Relaxed structures from a DFT study of interstitial H in amorphous Ga-Zn oxide (Ga:Zn = 2:1)

They can include metastable forms and reference structures, such as a clean host or a free molecule. Learned potentials proposed many of the starting structures, and made any amorphous part.

A periodic cell (Ga48HO96Zn24, charge -1), relaxed in r2SCAN:
169
Lattice="12.7984 0 0 0 12.7984 0 0 0 12.7984" pbc="T T T"
O 0.508 0.435 0.106
Ga 6.698 0.557 0.128
Ga 8.31 3.369 0.097
O 7.709 9.261 0.084
Ga 12.606 4.807 0.163
O 10.455 1.489 0.543
O 6.637 4.266 0.458
O 9.048 6.614 0.691
Zn 12.577 8 0.802
O 5.299 11.012 0.81
Ga 3.505 1.433 1.001
Ga 4.574 7.498 1.032
Ga 9.79 12.599 0.957
O 5.381 1.51 1.113
O 9.708 4.128 1.096
Zn 3.013 4.595 1.139
O 12.384 3.178 1.219
Zn 7.291 6.06 1.325
Zn 9.241 8.553 1.282
O 11.061 9.158 1.299
O 7.915 12.641 1.335
Ga 6.557 9.834 1.421
O 12.027 6.086 1.476
O 2.435 2.807 1.602
Ga 6.018 3.128 1.836
O 2.876 0.003 1.914
Ga 10.682 2.801 1.868
Zn 0.985 12.553 1.949
O 3.846 6.143 2.005
O 7.733 2.605 2.147
Zn 10.128 5.896 2.233
O 5.672 8.404 2.248
O 1.042 7.864 2.327
Zn 4.076 11.449 2.292
O 10.751 12.079 2.426
Ga 11.575 10.443 2.497
O 0.617 10.721 2.472
Ga 0.942 2.801 2.659
O 7.62 10.384 2.83
O 4.668 3.726 2.915
O 0.24 1.176 2.968
O 6.659 5.514 3.04
O 8.73 7.773 2.978
O 3.473 9.766 3.047
Ga 7.21 12.165 3.003
Ga 0.322 6.328 3.13
Ga 1.666 9.363 3.156
O 0.487 4.43 3.395
O 10.296 2.172 3.523
Ga 4.861 5.674 3.52
O 5.443 12.204 3.488
Ga 8.481 2.189 3.746
Zn 11.525 0.699 4.033
O 9.6 5.016 3.958
Ga 4.839 8.921 3.951
O 11.572 6.844 4.095
O 8.062 0.445 4.172
Zn 10.159 8.219 4.213
O 11.327 9.76 4.19
Ga 7.823 5.176 4.418
Zn 7.76 9.038 4.351
O 2.202 2.938 4.648
Ga 4.009 3.188 4.592
O 4.554 7.244 4.603
O 1.475 6.262 4.707
O 2.792 12.494 4.949
Ga 4.59 0.005 4.981
O 7.648 3.339 4.963
O 1.729 9.231 5.006
O 5.117 1.816 5.107
O 6.013 9.708 5.112
O 4.498 4.849 5.238
Ga 10.896 5.538 5.185
Ga 1.116 4.466 5.254
H 9.02 8.8 5.377
Zn 1.779 1.201 5.648
O 12.692 1.325 5.642
O 7.392 6.368 5.669
O 10.585 12.247 5.662
Ga 11.346 10.513 5.836
Zn 2.072 10.965 5.827
Zn 8.622 12.398 5.787
O 12.109 4.404 5.901
Ga 1.55 7.663 5.878
Ga 6.637 2.378 6.178
Ga 4.366 6.406 6.285
O 0.179 11.096 6.444
O 10.206 6.543 6.628
O 7.986 10.81 6.674
O 5.127 12.31 6.659
Ga 11.66 0.474 6.826
O 7.761 1.064 6.814
Ga 6.083 10.726 6.834
O 1.854 4.541 7.02
Ga 8.402 6.443 7.141
O 2.897 7.177 7.062
O 0.273 7.421 7.202
O 10.694 9.502 7.182
O 10.511 1.837 7.346
O 2.769 1.661 7.358
Zn 11.548 3.429 7.405
Ga 11.337 7.839 7.469
O 5.655 2.984 7.556
Zn 4.617 1.241 7.771
O 5.47 6.375 7.762
O 5.057 9.37 7.761
O 2.427 10.857 7.799
Ga 2.066 3.132 8.148
Zn 1.55 6.155 8.128
Ga 8.967 1.327 8.159
O 7.943 7.94 8.196
O 8.084 5.025 8.251
Ga 0.625 11.101 8.257
O 12.45 12.712 8.375
Zn 6.098 4.643 8.465
Ga 6.072 7.964 8.474
Ga 8.405 11.013 8.477
O 0.248 2.876 8.732
O 6.615 11.363 8.721
Ga 3.651 10.032 8.848
O 9.438 12.48 8.878
O 10.808 4.339 9.028
O 10.949 7.602 9.261
O 8.358 2.442 9.405
Ga 9.038 4.136 9.529
Ga 0.13 1.206 9.57
Ga 9.261 8.247 9.556
O 5.187 1.106 9.707
O 2.806 3.471 9.809
O 0.17 10.291 9.771
O 0.857 5.609 9.855
O 2.738 8.761 9.913
O 8.849 9.977 9.939
O 1.745 0.629 10.134
Ga 12.315 4.273 10.05
Ga 5.686 12.138 10.063
Zn 6.639 2.359 10.338
O 6.151 4.229 10.341
O 5.723 8.158 10.263
O 4.266 11.02 10.298
Zn 3.463 1.817 10.527
Zn 12.382 7.134 10.519
Zn 10.347 12.491 10.572
O 11.55 1.129 10.757
O 3.883 6.001 10.827
O 8.714 7.18 10.913
Ga 3.988 7.786 10.868
Ga 1.301 9.572 10.973
Ga 2.514 4.774 11.137
O 8.919 4.37 11.359
O 6.757 12.116 11.547
O 12.727 3.363 11.571
O 11.485 5.693 11.593
Zn 7.055 7.822 11.647
Zn 8.196 10.757 11.665
Ga 5.366 4.935 11.815
O 0.429 8.221 11.812
Ga 1.833 12.631 11.791
Ga 9.684 5.942 11.908
O 3.444 0.733 12.106
O 7.558 1.921 12.053
O 2.079 10.84 12.075
Zn 4.03 10.545 12.225
O 9.804 11.68 12.179
O 3.92 3.897 12.322
Ga 12.132 1.778 12.44
O 3.853 8.555 12.547
O 1.581 5.258 12.687
O 5.905 6.639 12.746

A periodic cell (Ga48HO96Zn24, charge -1), relaxed in HSE06:
169
Lattice="12.7984 0 0 0 12.7984 0 0 0 12.7984" pbc="T T T"
O 0.51 0.44 0.108
Ga 6.711 0.58 0.127
Ga 8.299 3.391 0.079
O 7.696 9.266 0.09
Ga 12.595 4.801 0.152
O 10.463 1.469 0.531
O 6.638 4.274 0.464
O 9.054 6.601 0.705
Zn 12.584 8 0.803
O 5.279 10.987 0.814
Ga 3.505 1.427 1.005
Ga 4.573 7.491 1.032
Ga 9.79 12.587 0.952
O 5.379 1.518 1.1
O 9.702 4.108 1.085
Zn 3.008 4.597 1.144
O 12.373 3.177 1.216
Zn 7.288 6.07 1.339
Zn 9.242 8.55 1.273
O 11.064 9.155 1.297
O 7.917 12.653 1.333
Ga 6.547 9.83 1.426
O 12.04 6.075 1.475
O 2.45 2.804 1.617
Ga 10.671 2.779 1.845
Ga 6.015 3.129 1.832
O 2.876 12.791 1.902
O 3.853 6.141 2.01
Zn 0.984 12.552 1.955
O 7.722 2.603 2.15
Zn 10.149 5.864 2.22
O 5.658 8.404 2.247
O 1.045 7.86 2.333
Zn 4.079 11.449 2.302
O 10.758 12.071 2.407
Ga 11.577 10.439 2.491
O 0.616 10.713 2.472
Ga 0.93 2.808 2.626
O 7.592 10.403 2.828
O 4.684 3.727 2.926
O 0.253 1.186 2.971
O 8.707 7.806 2.972
Ga 7.201 12.178 2.996
O 6.663 5.521 3.053
Ga 0.325 6.326 3.13
O 3.468 9.769 3.066
Ga 1.663 9.361 3.159
O 0.527 4.434 3.382
O 10.287 2.168 3.503
Ga 4.867 5.676 3.523
O 5.439 12.235 3.484
Ga 8.476 2.182 3.738
Zn 11.541 0.731 4.043
O 9.602 5.025 3.956
Ga 4.834 8.917 3.951
O 11.568 6.835 4.083
O 8.06 0.442 4.169
Zn 10.156 8.219 4.19
O 11.321 9.764 4.182
Zn 7.751 9.046 4.345
Ga 7.829 5.169 4.42
Ga 4.02 3.197 4.599
O 4.558 7.245 4.604
O 2.22 2.951 4.68
O 1.458 6.263 4.717
Ga 4.593 0.017 4.983
O 7.659 3.334 4.959
O 1.721 9.229 5.006
O 2.801 12.499 4.969
O 5.12 1.825 5.123
O 5.997 9.713 5.112
O 4.498 4.859 5.239
Ga 10.901 5.539 5.181
Ga 1.121 4.465 5.252
H 9.021 8.813 5.381
Zn 1.792 1.217 5.656
O 12.698 1.306 5.65
O 7.413 6.351 5.678
O 10.589 12.236 5.672
Ga 11.349 10.505 5.828
Zn 2.07 10.963 5.832
Zn 8.628 12.397 5.786
O 12.105 4.389 5.878
Ga 1.547 7.665 5.878
Ga 6.654 2.376 6.176
Ga 4.366 6.412 6.282
O 0.176 11.087 6.448
O 10.217 6.53 6.633
O 7.971 10.82 6.687
O 5.138 12.318 6.651
Ga 11.667 0.454 6.828
O 7.789 1.077 6.809
Ga 6.076 10.73 6.83
O 1.835 4.541 7.03
Ga 8.415 6.443 7.146
O 2.895 7.174 7.052
O 0.272 7.427 7.2
O 10.703 9.487 7.163
O 2.774 1.674 7.38
O 10.53 1.82 7.358
Zn 11.556 3.42 7.397
Ga 11.336 7.833 7.472
O 5.683 2.983 7.556
Zn 4.628 1.252 7.766
O 5.47 6.384 7.755
O 5.067 9.38 7.774
O 2.427 10.847 7.806
Zn 1.537 6.158 8.121
Ga 8.982 1.327 8.163
Ga 2.064 3.141 8.157
O 7.944 7.929 8.205
O 8.096 5.036 8.264
Ga 0.627 11.087 8.254
O 12.463 12.701 8.37
Zn 6.112 4.652 8.462
Ga 6.075 7.964 8.472
Ga 8.38 11.031 8.485
O 0.252 2.865 8.738
O 6.602 11.389 8.727
Ga 3.655 10.036 8.855
O 9.43 12.48 8.885
O 10.817 4.328 9.026
O 10.94 7.612 9.26
O 8.368 2.449 9.397
Ga 9.051 4.136 9.527
Ga 0.136 1.192 9.562
Ga 9.258 8.258 9.558
O 5.183 1.109 9.711
O 2.788 3.467 9.825
O 0.836 5.609 9.847
O 0.17 10.28 9.763
O 2.744 8.768 9.92
O 8.828 9.982 9.932
Ga 12.326 4.261 10.039
O 1.74 0.617 10.14
Ga 5.678 12.147 10.076
Zn 6.643 2.369 10.323
O 6.142 4.235 10.341
O 5.716 8.149 10.257
O 4.271 11.018 10.303
Zn 3.448 1.793 10.507
Zn 12.375 7.123 10.522
Zn 10.366 12.46 10.567
O 11.568 1.097 10.751
O 3.88 6.002 10.824
O 8.724 7.212 10.934
Ga 3.986 7.782 10.865
Ga 1.294 9.57 10.97
Ga 2.537 4.764 11.152
O 8.91 4.394 11.35
O 12.683 3.359 11.571
O 11.473 5.701 11.605
Zn 7.046 7.83 11.646
O 6.746 12.129 11.56
Zn 8.183 10.761 11.67
Ga 5.373 4.943 11.817
O 0.423 8.223 11.807
Ga 1.83 12.63 11.8
Ga 9.678 5.956 11.908
O 7.556 1.94 12.047
O 3.425 0.747 12.11
O 2.069 10.84 12.064
Zn 4.016 10.527 12.224
O 9.797 11.67 12.178
O 3.931 3.92 12.334
Ga 12.127 1.763 12.427
O 3.85 8.535 12.544
O 1.572 5.228 12.678
O 5.906 6.639 12.748

A periodic cell (Ga48HO96Zn24, charge -1), relaxed in r2SCAN:
169
Lattice="12.7984 0 0 0 12.7984 0 0 0 12.7984" pbc="T T T"
O 0.502 0.416 0.069
Ga 6.681 0.494 0.089
Ga 8.32 3.312 0.148
Ga 12.62 4.804 0.149
O 7.777 9.258 0.134
O 10.463 1.505 0.498
O 6.625 4.228 0.461
O 8.977 6.59 0.726
Zn 12.605 8.011 0.786
O 5.374 11.012 0.815
Ga 9.803 12.603 0.904
Ga 3.493 1.413 0.984
O 5.374 1.452 1.103
O 9.73 4.111 1.132
Ga 4.589 7.526 1.072
O 11.167 9.302 1.084
O 12.428 3.182 1.197
Zn 3.037 4.617 1.155
Zn 7.237 5.968 1.3
Zn 9.382 8.496 1.346
O 7.923 12.623 1.301
O 12.068 6.081 1.479
Ga 6.629 9.824 1.474
O 2.503 2.814 1.647
Ga 5.995 3.063 1.807
Ga 10.749 2.781 1.851
Zn 0.965 12.542 1.924
O 2.856 12.756 1.85
O 3.877 6.157 2.047
O 7.737 2.593 2.118
Zn 10.182 5.855 2.175
O 1.058 7.866 2.311
O 5.71 8.413 2.29
Zn 4.091 11.444 2.261
O 10.769 12.12 2.387
Ga 11.548 10.45 2.464
Ga 0.969 2.815 2.646
O 0.587 10.751 2.57
O 0.247 1.197 2.913
O 4.75 3.75 2.944
O 3.474 9.733 2.933
O 7.581 10.457 2.942
Ga 7.152 12.248 2.954
O 6.73 5.625 3.103
Ga 0.352 6.335 3.138
Ga 1.67 9.371 3.128
O 0.524 4.439 3.388
O 10.325 2.166 3.503
O 5.394 12.308 3.45
Ga 4.914 5.706 3.555
Zn 10.129 8.086 3.639
Ga 8.517 2.171 3.701
Zn 11.544 0.651 3.965
O 9.629 5.102 3.971
Ga 4.789 8.945 3.956
O 11.096 9.749 4.115
O 8.039 0.463 4.151
O 11.685 6.907 4.191
Ga 7.852 5.073 4.446
Ga 4.011 3.205 4.587
O 2.207 2.936 4.662
O 1.529 6.263 4.71
O 4.643 7.276 4.658
Zn 7.609 9.684 4.755
O 7.677 3.271 4.948
Ga 4.557 0.004 4.991
O 8.728 8.227 4.987
O 1.821 9.211 4.969
O 2.764 12.476 4.952
O 5.1 1.821 5.108
H 8.14 7.449 5.146
O 4.476 4.872 5.245
Ga 10.934 5.6 5.213
O 5.713 9.965 5.167
Ga 1.131 4.478 5.253
O 12.678 1.196 5.574
Zn 1.77 1.203 5.652
O 10.544 12.187 5.665
O 7.398 6.153 5.794
Ga 11.243 10.418 5.79
Zn 2.016 10.951 5.814
Zn 8.623 12.45 5.766
O 12.117 4.383 5.88
Ga 1.519 7.678 5.87
Ga 6.624 2.349 6.167
Ga 4.326 6.414 6.314
O 0.111 10.873 6.433
O 7.893 10.781 6.526
O 10.235 6.436 6.744
O 5.061 12.401 6.713
Ga 11.618 0.435 6.791
O 7.741 1.039 6.824
Ga 5.955 10.806 6.929
O 1.856 4.577 7.027
O 2.865 7.212 7.075
Ga 8.443 6.338 7.245
O 0.236 7.478 7.196
O 10.522 9.485 7.178
O 10.501 1.819 7.317
O 2.741 1.684 7.356
Zn 11.519 3.43 7.385
O 5.662 2.991 7.544
Ga 11.281 7.853 7.468
Zn 4.588 1.291 7.78
O 5.429 6.368 7.798
O 5.05 9.364 7.822
O 2.391 10.818 7.79
Ga 2.058 3.163 8.143
Zn 1.517 6.195 8.131
Ga 8.972 1.276 8.153
O 7.935 7.881 8.216
Ga 0.579 11.01 8.229
O 12.493 12.675 8.293
O 8.072 4.952 8.353
Ga 8.478 10.898 8.354
Zn 6.077 4.635 8.482
Ga 6.066 7.94 8.514
O 0.244 2.852 8.7
O 6.696 11.371 8.659
O 9.497 12.388 8.75
Ga 3.607 10.008 8.861
O 10.798 4.286 9.042
O 10.951 7.613 9.276
Ga 0.156 1.159 9.505
O 8.391 2.339 9.455
Ga 9.051 4.043 9.591
Ga 9.25 8.203 9.585
O 5.202 1.085 9.695
O 2.804 3.46 9.81
O 0.839 5.59 9.842
O 0.153 10.298 9.8
O 2.737 8.738 9.934
O 8.839 9.947 9.899
Ga 12.332 4.231 10.018
Ga 5.721 12.114 10.008
O 1.761 0.605 10.11
O 5.739 8.144 10.306
O 4.299 11.006 10.274
Zn 6.644 2.331 10.356
O 6.133 4.189 10.351
Zn 3.463 1.789 10.493
Zn 12.366 7.107 10.529
Zn 10.372 12.431 10.482
O 11.566 1.085 10.686
O 3.887 5.991 10.824
O 8.703 7.149 10.945
Ga 3.998 7.777 10.899
Ga 1.299 9.555 10.983
Ga 2.529 4.755 11.144
O 8.924 4.313 11.409
O 6.776 12.076 11.498
O 12.728 3.345 11.55
O 11.465 5.684 11.62
Zn 7.066 7.826 11.714
Zn 8.219 10.716 11.651
Ga 5.358 4.926 11.812
O 0.486 8.162 11.796
Ga 1.841 12.61 11.771
Ga 9.662 5.907 11.942
O 3.444 0.73 12.084
O 7.539 1.893 12.072
O 2.114 10.825 12.06
O 9.797 11.707 12.117
Zn 4.079 10.549 12.222
O 3.922 3.891 12.339
Ga 12.131 1.75 12.372
O 3.876 8.566 12.568
O 1.597 5.239 12.686
O 5.88 6.622 12.759

A periodic cell (Ga48HO96Zn24, charge -1), relaxed in HSE06:
169
Lattice="12.7984 0 0 0 12.7984 0 0 0 12.7984" pbc="T T T"
O 0.503 0.422 0.072
Ga 6.702 0.52 0.094
Ga 8.309 3.337 0.125
Ga 12.604 4.807 0.142
O 7.76 9.261 0.137
O 10.471 1.49 0.495
O 6.621 4.229 0.46
O 8.965 6.581 0.701
Zn 12.61 8.02 0.787
O 5.358 10.984 0.83
Ga 9.809 12.595 0.91
Ga 3.495 1.408 0.988
O 5.376 1.462 1.09
O 9.712 4.107 1.117
Ga 4.593 7.515 1.07
O 11.18 9.318 1.071
O 12.409 3.189 1.197
Zn 3.029 4.619 1.151
Zn 7.237 5.966 1.3
O 7.925 12.626 1.307
Zn 9.398 8.484 1.355
O 12.073 6.078 1.477
Ga 6.621 9.815 1.481
O 2.512 2.811 1.652
Ga 10.726 2.782 1.829
Ga 5.997 3.065 1.805
O 2.865 12.749 1.842
Zn 0.975 12.539 1.93
O 3.886 6.151 2.046
O 7.728 2.588 2.118
Zn 10.182 5.879 2.167
O 1.06 7.864 2.319
O 5.699 8.407 2.29
Zn 4.096 11.441 2.279
O 10.779 12.115 2.382
Ga 11.554 10.444 2.462
Ga 0.956 2.824 2.609
O 0.591 10.744 2.57
O 0.273 1.205 2.917
O 4.76 3.746 2.95
O 3.47 9.735 2.96
O 7.557 10.456 2.95
Ga 7.151 12.245 2.955
O 6.732 5.617 3.103
Ga 0.349 6.335 3.139
Ga 1.667 9.367 3.137
O 0.564 4.444 3.373
O 10.315 2.161 3.478
O 5.399 12.321 3.457
Ga 4.92 5.703 3.553
Ga 8.512 2.159 3.692
Zn 10.117 8.098 3.668
Zn 11.559 0.677 3.954
O 9.634 5.091 3.964
Ga 4.789 8.938 3.959
O 8.046 0.453 4.147
O 11.115 9.754 4.116
O 11.685 6.891 4.19
Ga 7.863 5.066 4.436
Ga 4.019 3.212 4.59
O 2.224 2.945 4.688
O 1.523 6.259 4.713
O 4.648 7.272 4.654
Zn 7.598 9.682 4.769
O 7.683 3.265 4.936
Ga 4.559 0.016 4.992
O 8.716 8.231 5.025
O 1.805 9.206 4.975
O 2.774 12.477 4.969
O 5.103 1.829 5.116
Ga 1.138 4.475 5.247
O 4.479 4.878 5.24
Ga 10.938 5.585 5.203
H 8.134 7.451 5.155
O 5.703 9.954 5.177
Zn 1.775 1.213 5.647
O 12.679 1.167 5.572
O 10.539 12.164 5.694
O 7.417 6.139 5.786
Ga 11.261 10.41 5.792
Zn 2.023 10.944 5.824
Zn 8.626 12.449 5.771
O 12.119 4.363 5.858
Ga 1.524 7.67 5.869
Ga 6.636 2.351 6.16
Ga 4.334 6.416 6.307
O 0.119 10.883 6.442
O 7.875 10.792 6.553
O 10.244 6.414 6.739
O 5.072 12.41 6.704
Ga 11.623 0.415 6.79
O 7.763 1.055 6.818
Ga 5.945 10.812 6.932
O 1.841 4.568 7.032
O 2.871 7.201 7.064
Ga 8.452 6.344 7.235
O 0.243 7.463 7.191
O 10.551 9.451 7.155
O 10.518 1.804 7.322
O 2.742 1.689 7.372
Zn 11.529 3.421 7.379
O 5.683 2.99 7.538
Ga 11.29 7.827 7.461
Zn 4.595 1.301 7.774
O 5.438 6.377 7.784
O 5.06 9.376 7.84
O 2.398 10.816 7.803
Ga 2.054 3.163 8.149
Zn 1.511 6.186 8.122
Ga 8.985 1.286 8.152
O 7.936 7.876 8.213
Ga 0.588 11.012 8.233
O 12.497 12.67 8.294
O 8.083 4.969 8.354
Ga 8.432 10.939 8.381
Zn 6.092 4.643 8.475
Ga 6.07 7.94 8.513
O 0.246 2.842 8.707
O 6.664 11.404 8.671
O 9.476 12.401 8.771
Ga 3.613 10.013 8.876
O 10.807 4.278 9.037
O 10.946 7.619 9.267
O 8.394 2.356 9.437
Ga 0.157 1.151 9.503
Ga 9.061 4.052 9.577
Ga 9.252 8.222 9.567
O 5.192 1.095 9.702
O 2.784 3.46 9.82
O 0.823 5.586 9.837
O 0.161 10.294 9.796
O 2.745 8.747 9.945
O 8.812 9.955 9.891
Ga 12.337 4.221 10.012
Ga 5.703 12.131 10.032
O 1.752 0.596 10.118
Zn 6.647 2.345 10.341
O 6.123 4.199 10.347
O 5.736 8.133 10.3
O 4.3 11.007 10.288
Zn 3.445 1.78 10.485
Zn 12.36 7.101 10.529
Zn 10.38 12.418 10.491
O 11.578 1.066 10.687
O 3.879 5.995 10.821
O 8.711 7.177 10.934
Ga 3.999 7.775 10.898
Ga 1.295 9.556 10.984
Ga 2.536 4.754 11.15
O 8.915 4.334 11.388
O 6.761 12.091 11.516
O 12.687 3.345 11.554
O 11.453 5.694 11.625
Zn 7.07 7.826 11.711
Zn 8.206 10.721 11.664
Ga 5.356 4.934 11.806
O 0.481 8.165 11.79
Ga 1.837 12.611 11.78
Ga 9.653 5.923 11.922
O 3.424 0.745 12.09
O 7.545 1.91 12.063
O 2.105 10.827 12.056
O 9.785 11.707 12.123
Zn 4.067 10.532 12.231
O 3.925 3.911 12.34
Ga 12.126 1.741 12.367
O 3.876 8.547 12.569
O 1.584 5.215 12.677
O 5.879 6.619 12.754
